Relaxed structures: Fm-3m Au(111) on C2/c Pd5B2(201)

12 cells of Au(111) on 2 of Pd5B2(201), with [1-21] along [010]; the film is strained by +2.4% and −1.5% in the plane and −0.7% along its normal. The learned potential PET-MAD placed the film on the substrate, for up to three pairs of terminations. DFT then relaxed up to 6 Å on each side of the interface, with the rest of the substrate held and the rest of the film rigid, and the same atoms of each slab alone.

The interface (Au60B24Pd60), relaxed in r2SCAN+rVV10:
144
Lattice="4.9627 0 0 0 17.8656 0 0 0 35.84" pbc="T T F"
Pd 4.454 3.901 6.941
Pd 1.973 12.834 6.941
Pd 1.973 5.43 7.248
Pd 4.455 14.362 7.248
Pd 4.416 6.899 7.334
Pd 1.935 15.832 7.334
Pd 2.735 1.619 7.374
Pd 0.253 10.552 7.374
B 1.393 0.018 7.532
B 3.874 8.95 7.532
B 1.347 3.489 7.663
Pd 1.942 8.304 7.679
B 3.828 12.422 7.663
Pd 4.423 17.237 7.679
Pd 0.381 1.811 8.595
Pd 2.862 10.744 8.595
B 1.025 6.699 8.748
B 3.506 15.632 8.748
Pd 2.751 3.595 9.244
Pd 0.27 12.528 9.244
Pd 0.263 4.857 9.331
Pd 2.744 13.789 9.331
Pd 4.721 8.615 9.386
Pd 2.239 17.548 9.386
B 3.449 1.606 9.483
B 0.968 10.538 9.483
Pd 2.863 6.458 9.817
Pd 0.382 15.39 9.817
Pd 4.561 0.105 10.696
Pd 2.08 9.038 10.696
B 3.943 4.967 11.038
B 1.462 13.9 11.038
Pd 2.15 1.658 11.198
Pd 4.62 2.922 11.236
Pd 4.631 10.591 11.198
Pd 2.138 11.855 11.236
Pd 0.358 6.715 11.259
Pd 2.84 15.648 11.259
B 3.971 8.559 11.48
B 1.489 17.492 11.48
Pd 2.024 4.496 11.78
Pd 4.505 13.429 11.78
Pd 2.953 7.045 12.632
Pd 0.452 15.972 12.617
B 1.001 2.975 12.905
B 3.463 11.933 12.952
Pd 0.384 8.657 13.141
Pd 2.837 17.602 13.123
Pd 0.349 0.97 13.196
Pd 4.628 4.799 13.166
Pd 2.848 9.925 13.225
Pd 2.118 13.716 13.184
B 1.026 6.606 13.365
B 3.473 15.565 13.384
Pd 2.923 2.579 13.703
Pd 0.422 11.505 13.74
Pd 4.481 14.053 14.63
Pd 2.087 5.101 14.653
B 4.004 1.065 14.898
B 1.499 9.974 14.91
Pd 2.082 15.645 15.042
Pd 0.305 2.92 15.051
Pd 4.65 6.676 15.053
Pd 2.168 7.96 15.148
Pd 2.759 11.845 15.141
Pd 4.577 16.902 15.108
B 1.429 13.669 15.416
B 4.004 4.726 15.476
Pd 2.079 0.785 15.649
Pd 4.519 9.634 15.677
B 3.638 7.99 16.655
Pd 0.379 12.192 16.7
B 1.053 17.008 16.662
Pd 3.087 3.195 16.792
B 1.144 2.568 16.939
Pd 4.767 0.931 17.039
Pd 2.147 9.919 17.048
Pd 0.556 4.665 17.067
Pd 2.822 13.72 17.071
Pd 3.015 6.092 17.184
B 3.345 11.685 17.238
Pd 0.335 15.125 17.16
Pd 0.553 7.642 17.432
Pd 2.902 16.703 17.429
Au 4.415 10.295 18.688
Au 1.337 2.81 19.114
Au 1.964 11.803 19.191
Au 3.831 4.345 19.327
Au 4.466 13.236 19.301
Au 1.396 5.853 19.443
Au 1.381 17.816 19.385
Au 3.771 1.377 19.455
Au 3.91 7.361 19.543
Au 1.842 14.781 19.451
Au 1.647 8.916 19.582
Au 4.246 16.114 19.623
Au 4.944 11.722 21.638
Au 4.761 2.885 21.691
Au 2.261 4.298 21.709
Au 4.803 8.855 21.747
Au 2.481 13.219 21.705
Au 2.242 1.408 21.768
Au 4.749 5.788 21.769
Au 2.28 7.298 21.814
Au 2.438 10.366 21.755
Au 4.94 14.652 21.823
Au 2.344 16.287 21.776
Au 4.773 17.793 21.795
Au 0.636 1.354 24.098
Au 3.117 2.843 24.098
Au 0.636 4.331 24.098
Au 3.117 5.82 24.098
Au 0.636 7.309 24.098
Au 3.117 8.798 24.098
Au 0.636 10.287 24.098
Au 3.117 11.775 24.098
Au 0.636 13.264 24.098
Au 3.117 14.753 24.098
Au 0.636 16.242 24.098
Au 3.117 17.731 24.098
Au 3.931 1.349 26.45
Au 1.45 2.838 26.45
Au 3.931 4.327 26.45
Au 1.45 5.816 26.45
Au 3.931 7.304 26.45
Au 1.45 8.793 26.45
Au 3.931 10.282 26.45
Au 1.45 11.771 26.45
Au 3.931 13.259 26.45
Au 1.45 14.748 26.45
Au 3.931 16.237 26.45
Au 1.45 17.726 26.45
Au 2.266 1.35 28.857
Au 4.747 2.838 28.857
Au 2.266 4.327 28.857
Au 4.747 5.816 28.857
Au 2.266 7.305 28.857
Au 4.747 8.794 28.857
Au 2.266 10.283 28.857
Au 4.747 11.771 28.857
Au 2.266 13.26 28.857
Au 4.747 14.749 28.857
Au 2.266 16.238 28.857
Au 4.747 17.727 28.857

The strained slab of Fm-3m Au(111) alone (Au60), relaxed in r2SCAN+rVV10:
60
Lattice="4.9627 0 0 0 17.8656 0 0 0 23.04" pbc="T T F"
Au 4.07 1.345 6.828
Au 1.59 2.835 6.828
Au 4.072 4.325 6.828
Au 1.591 5.813 6.826
Au 4.072 7.302 6.828
Au 1.591 8.79 6.828
Au 4.073 10.279 6.828
Au 1.591 11.768 6.828
Au 4.071 13.258 6.828
Au 1.589 14.747 6.825
Au 4.07 16.233 6.824
Au 1.589 17.721 6.826
Au 2.362 1.349 9.2
Au 4.843 2.838 9.2
Au 2.362 4.327 9.2
Au 4.843 5.816 9.2
Au 2.362 7.304 9.201
Au 4.843 8.794 9.201
Au 2.361 10.283 9.201
Au 4.842 11.773 9.2
Au 2.361 13.262 9.2
Au 4.843 14.75 9.2
Au 2.363 16.238 9.201
Au 4.844 17.726 9.2
Au 0.661 1.353 11.527
Au 3.142 2.842 11.527
Au 0.661 4.331 11.527
Au 3.142 5.82 11.527
Au 0.661 7.309 11.527
Au 3.142 8.797 11.527
Au 0.661 10.286 11.527
Au 3.142 11.775 11.527
Au 0.661 13.264 11.527
Au 3.142 14.752 11.527
Au 0.661 16.241 11.527
Au 3.142 17.73 11.527
Au 3.956 1.349 13.879
Au 1.474 2.837 13.879
Au 3.956 4.326 13.879
Au 1.474 5.815 13.879
Au 3.956 7.304 13.879
Au 1.474 8.793 13.879
Au 3.956 10.281 13.879
Au 1.474 11.77 13.879
Au 3.956 13.259 13.879
Au 1.474 14.748 13.879
Au 3.956 16.237 13.879
Au 1.474 17.725 13.879
Au 2.29 1.349 16.286
Au 4.772 2.838 16.286
Au 2.29 4.327 16.286
Au 4.772 5.816 16.286
Au 2.29 7.304 16.286
Au 4.772 8.793 16.286
Au 2.29 10.282 16.286
Au 4.772 11.771 16.286
Au 2.29 13.26 16.286
Au 4.772 14.748 16.286
Au 2.29 16.237 16.286
Au 4.772 17.726 16.286

The interface (Au60B24Pd60), relaxed in r2SCAN+rVV10:
144
Lattice="4.9627 0 0 0 17.8656 0 0 0 35.84" pbc="T T F"
Pd 0.636 1.421 6.677
Pd 3.118 10.354 6.677
Pd 4.557 3.898 7.415
Pd 2.076 12.831 7.415
Pd 2.058 5.337 7.708
Pd 4.542 6.84 7.738
Pd 4.539 14.269 7.708
Pd 2.061 15.773 7.738
B 4.083 8.913 7.774
B 1.602 17.846 7.774
Pd 3.016 1.601 7.93
B 1.505 3.303 7.918
Pd 0.534 10.534 7.93
B 3.986 12.235 7.918
Pd 2.119 8.251 8.241
Pd 4.6 17.184 8.241
B 1.092 6.657 9.182
B 3.573 15.59 9.182
Pd 0.543 1.929 9.319
Pd 3.025 10.862 9.319
Pd 2.808 3.604 9.729
Pd 0.327 12.537 9.729
Pd 0.317 4.856 9.836
Pd 4.739 8.575 9.789
Pd 2.798 13.789 9.836
Pd 2.258 17.508 9.789
B 3.532 1.618 10.036
B 1.051 10.55 10.036
Pd 2.889 6.439 10.32
Pd 0.408 15.372 10.32
Pd 4.544 0.064 11.208
Pd 2.063 8.997 11.208
B 3.958 4.949 11.512
B 1.477 13.882 11.512
Pd 2.141 1.623 11.671
Pd 4.622 10.555 11.671
Pd 4.604 2.917 11.762
Pd 0.362 6.723 11.761
Pd 2.123 11.85 11.762
Pd 2.843 15.656 11.761
B 3.998 8.521 11.909
B 1.517 17.453 11.909
Pd 2.022 4.487 12.26
Pd 4.504 13.42 12.26
Pd 2.951 7.017 13.08
Pd 0.474 15.96 13.116
B 1.015 2.968 13.416
B 3.498 11.899 13.396
Pd 0.339 8.657 13.636
Pd 0.358 0.96 13.696
Pd 4.607 4.808 13.692
Pd 2.831 9.889 13.666
Pd 2.143 13.754 13.697
Pd 2.837 17.567 13.675
B 1.015 6.627 13.856
B 3.509 15.541 13.873
Pd 2.921 2.534 14.233
Pd 0.439 11.474 14.207
Pd 2.03 5.095 15.057
Pd 4.561 13.999 15.082
B 1.506 9.944 15.339
B 3.981 1.003 15.379
Pd 2.19 7.949 15.53
Pd 2.788 11.808 15.536
Pd 0.317 2.896 15.566
Pd 4.683 6.742 15.618
Pd 4.722 16.893 15.625
Pd 2.283 15.636 15.679
B 3.934 4.758 15.884
B 1.517 13.663 15.942
Pd 4.596 9.637 16.224
Pd 2.088 0.632 16.272
Pd 2.896 3.237 17.129
B 3.586 7.971 17.09
Pd 0.565 12.082 17.236
B 1.168 16.853 17.172
B 3.58 11.427 17.438
Pd 4.646 1.03 17.489
Pd 0.376 4.734 17.509
Pd 2.841 6.112 17.52
Pd 2.22 9.8 17.491
Pd 3.005 13.545 17.536
Pd 0.459 14.938 17.52
B 0.932 2.707 17.642
Au 4.46 8.7 18.923
Au 1.95 1.587 19.294
Au 1.63 16.637 19.291
Au 4.456 3.005 19.598
Au 3.834 11.826 19.584
Au 2.047 4.548 19.718
Au 1.945 7.61 19.651
Au 1.321 13.468 19.727
Au 3.851 14.985 19.733
Au 4.474 6.035 19.781
Au 1.354 10.531 19.872
Au 4.151 17.822 19.86
Au 2.242 0.054 21.932
Au 4.85 1.576 22.033
Au 2.41 2.978 21.995
Au 4.914 4.497 22.038
Au 2.399 6.051 22.045
Au 4.827 7.617 22.003
Au 2.304 9.017 22.041
Au 4.671 10.506 22.05
Au 4.707 13.45 22.031
Au 2.229 14.998 22.002
Au 2.256 12.036 22.051
Au 4.763 16.393 22.096
Au 0.586 0.077 24.374
Au 3.067 1.566 24.374
Au 0.586 3.054 24.374
Au 3.067 4.543 24.374
Au 0.586 6.032 24.374
Au 3.067 7.521 24.374
Au 0.586 9.01 24.374
Au 3.067 10.498 24.374
Au 0.586 11.987 24.374
Au 3.067 13.476 24.374
Au 0.586 14.965 24.374
Au 3.067 16.454 24.374
Au 3.881 0.072 26.726
Au 1.4 1.561 26.726
Au 3.881 3.05 26.726
Au 1.4 4.539 26.726
Au 3.881 6.027 26.726
Au 1.4 7.516 26.726
Au 3.881 9.005 26.726
Au 1.4 10.494 26.726
Au 3.881 11.983 26.726
Au 1.4 13.471 26.726
Au 3.881 14.96 26.726
Au 1.4 16.449 26.726
Au 2.216 0.073 29.132
Au 4.697 1.562 29.132
Au 2.216 3.05 29.132
Au 4.697 4.539 29.132
Au 2.216 6.028 29.132
Au 4.697 7.517 29.132
Au 2.216 9.006 29.132
Au 4.697 10.494 29.132
Au 2.216 11.983 29.132
Au 4.697 13.472 29.132
Au 2.216 14.961 29.132
Au 4.697 16.45 29.132

The interface (Au60B24Pd60), relaxed in r2SCAN+rVV10:
144
Lattice="4.9627 0 0 0 17.8656 0 0 0 35.84" pbc="T T F"
Pd 4.405 7.062 6.944
Pd 1.923 15.995 6.944
Pd 2.034 5.455 6.967
Pd 4.515 14.388 6.967
Pd 2.68 1.705 7.064
Pd 0.199 10.638 7.064
B 1.327 0.14 7.197
B 3.809 9.072 7.197
B 1.357 3.557 7.44
Pd 1.902 8.361 7.365
B 3.838 12.49 7.44
Pd 4.383 17.294 7.365
Pd 0.286 1.93 8.148
Pd 2.767 10.863 8.148
B 0.98 6.704 8.375
B 3.461 15.636 8.375
Pd 0.097 4.841 8.717
Pd 2.578 13.774 8.717
Pd 2.662 3.622 8.998
Pd 0.181 12.555 8.998
Pd 4.668 8.677 9.051
Pd 2.187 17.61 9.051
B 3.429 1.648 9.174
B 0.948 10.581 9.174
Pd 2.827 6.491 9.463
Pd 0.346 15.424 9.463
Pd 4.55 0.132 10.305
Pd 2.068 9.065 10.305
B 3.936 4.969 10.618
B 1.454 13.902 10.618
Pd 4.677 2.969 10.815
Pd 0.334 6.676 10.822
Pd 2.196 11.901 10.815
Pd 2.816 15.608 10.822
Pd 2.177 1.673 10.889
Pd 4.658 10.606 10.889
B 3.944 8.581 11.133
B 1.463 17.513 11.133
Pd 2.037 4.535 11.467
Pd 4.518 13.468 11.467
Pd 2.951 7.069 12.273
Pd 0.45 16.006 12.26
B 1.012 3.001 12.578
B 3.474 11.932 12.573
Pd 0.412 8.619 12.732
Pd 2.879 17.559 12.69
Pd 0.329 1.022 12.838
Pd 4.632 4.797 12.821
Pd 2.841 9.927 12.834
Pd 2.111 13.722 12.782
B 1.006 6.585 12.981
B 3.452 15.52 12.971
Pd 2.944 2.601 13.398
Pd 0.452 11.51 13.356
Pd 2.075 5.182 14.31
Pd 4.475 14.07 14.256
B 1.49 9.981 14.522
B 3.98 1.074 14.556
Pd 2.053 15.61 14.65
Pd 4.632 6.732 14.691
Pd 2.781 11.86 14.741
Pd 0.347 2.942 14.8
Pd 2.159 7.988 14.819
Pd 4.533 16.886 14.773
B 4.039 4.772 15.032
B 1.45 13.65 15.033
Pd 1.981 0.595 15.077
Pd 4.478 9.605 15.183
Pd 0.37 12.181 16.21
Pd 3.028 3.469 16.373
B 0.96 17.035 16.368
B 3.543 8.273 16.552
Pd 4.592 0.962 16.653
Pd 0.487 4.859 16.75
Pd 2.072 9.975 16.666
B 1.011 2.81 16.827
Pd 2.778 13.614 16.767
Pd 0.296 15.072 16.787
Pd 2.973 6.331 16.938
B 3.39 11.632 16.882
Pd 0.512 7.723 17.125
Pd 2.791 16.503 17.082
Pd 2.094 1.265 17.617
Pd 4.464 10.151 17.905
Au 0.594 13.03 18.865
Au 1.516 3.614 19.06
Au 3.968 5.058 19.215
Au 2.975 11.897 19.226
Au 3.417 14.655 19.209
Au 3.989 2.3 19.269
Au 1.467 6.445 19.327
Au 1.018 15.862 19.294
Au 3.94 7.896 19.405
Au 1.6 9.427 19.397
Au 3.661 17.408 19.435
Au 1.189 0.702 19.939
Au 4.625 9.556 21.621
Au 4.594 12.43 21.602
Au 2.065 13.842 21.611
Au 4.726 3.653 21.678
Au 2.228 5.122 21.687
Au 2.125 10.987 21.743
Au 4.553 15.354 21.738
Au 2.217 2.323 21.778
Au 4.691 6.554 21.756
Au 2.183 8.038 21.761
Au 2.067 16.764 21.812
Au 4.424 0.591 21.919
Au 2.896 0.583 24.095
Au 0.415 2.072 24.095
Au 2.896 3.561 24.095
Au 0.415 5.049 24.095
Au 2.896 6.538 24.095
Au 0.415 8.027 24.095
Au 2.896 9.516 24.095
Au 0.415 11.005 24.095
Au 2.896 12.493 24.095
Au 0.415 13.982 24.095
Au 2.896 15.471 24.095
Au 0.415 16.96 24.095
Au 1.229 0.578 26.447
Au 3.71 2.067 26.447
Au 1.229 3.556 26.447
Au 3.71 5.045 26.447
Au 1.229 6.534 26.447
Au 3.71 8.022 26.447
Au 1.229 9.511 26.447
Au 3.71 11 26.447
Au 1.229 12.489 26.447
Au 3.71 13.977 26.447
Au 1.229 15.466 26.447
Au 3.71 16.955 26.447
Au 4.526 0.579 28.854
Au 2.045 2.068 28.854
Au 4.526 3.557 28.854
Au 2.045 5.045 28.854
Au 4.526 6.534 28.854
Au 2.045 8.023 28.854
Au 4.526 9.512 28.854
Au 2.045 11.001 28.854
Au 4.526 12.489 28.854
Au 2.045 13.978 28.854
Au 4.526 15.467 28.854
Au 2.045 16.956 28.854
